Relaxed surfaces of LaAg2Al2 (P4/nmm)

Miller indices refer to the conventional cell with roughly a = 4.5 Å, c = 10.8 Å. A slab's termination, or an adsorbate's site, needn't be the most stable one. Unless it was free, the lattice is the bulk crystal's, which may come from another functional.

A (112) slab with O added as an adsorbate (Ag16Al16La8O), relaxed in r2SCAN with the first 20 atoms held:
41
Lattice="6.2895 0 0 0 12.491 0 0 0 25.0977" pbc="T T F"
Al 0 11.453 6.699
Ag 0 4.902 6.866
La 3.145 0.039 7.24
La 3.145 6.32 7.294
Ag 1.517 9.45 7.269
Ag 4.772 9.45 7.269
Al 1.81 3.121 7.364
Al 4.48 3.121 7.364
Ag 0 1.27 7.684
Al 0 7.337 7.661
Al 3.145 9.853 9.26
Ag 3.145 3.674 9.562
Al 1.541 1.6 9.813
Al 4.748 1.6 9.813
Ag 1.539 7.828 9.788
Ag 4.751 7.828 9.788
La 0 4.726 9.996
La 0 10.992 9.971
Ag 3.145 12.107 10.613
Al 3.145 5.926 10.697
Al 0 8.056 11.881
Ag 0 1.933 11.963
La 3.145 3.015 12.642
La 3.145 9.242 12.605
Al 1.55 12.399 12.708
Al 4.74 12.399 12.708
Ag 1.612 6.159 12.781
Ag 4.678 6.159 12.781
Ag 0 10.27 13.148
Al 0 4.156 13.35
Ag 3.145 0.315 14.771
Al 3.145 6.606 14.914
La 0 7.59 15.257
Al 1.417 10.924 15.271
Al 4.872 10.924 15.271
La 0 1.418 15.408
Ag 1.619 4.525 15.35
Ag 4.671 4.524 15.35
Ag 3.145 9.045 15.767
Al 3.145 2.541 15.932
O 0 11.662 16.133

A (112) slab with O added as an adsorbate (Ag16Al16La8O), relaxed in r2SCAN with the first 20 atoms held:
41
Lattice="6.2895 0 0 0 12.491 0 0 0 25.0977" pbc="T T F"
Al 0 11.453 6.699
Ag 0 4.902 6.866
La 3.145 0.039 7.24
La 3.145 6.32 7.294
Ag 1.517 9.45 7.269
Ag 4.772 9.45 7.269
Al 1.81 3.121 7.364
Al 4.48 3.121 7.364
Ag 0 1.27 7.684
Al 0 7.337 7.661
Al 3.145 9.853 9.26
Ag 3.145 3.674 9.562
Al 1.541 1.6 9.813
Al 4.748 1.6 9.813
Ag 1.539 7.828 9.788
Ag 4.751 7.828 9.788
La 0 4.726 9.996
La 0 10.992 9.971
Ag 3.145 12.107 10.613
Al 3.145 5.926 10.697
Al 6.288 7.986 11.894
Ag 0.001 1.867 11.984
La 3.154 2.915 12.64
La 3.137 9.198 12.596
Al 4.74 12.329 12.737
Ag 1.611 6.119 12.792
Ag 4.67 6.124 12.806
Al 1.566 12.358 12.774
Ag 6.284 10.234 13.046
Al 6.274 4.113 13.331
Ag 3.169 0.165 14.84
Al 3.139 6.698 14.909
Al 1.326 10.847 15.229
Ag 4.523 4.476 15.299
Ag 1.607 4.618 15.34
La 6.278 7.664 15.299
Al 4.968 10.861 15.263
La 0.036 1.553 15.526
Ag 3.148 9.107 15.742
Al 3.11 2.394 16.135
O 1.531 2.454 16.823
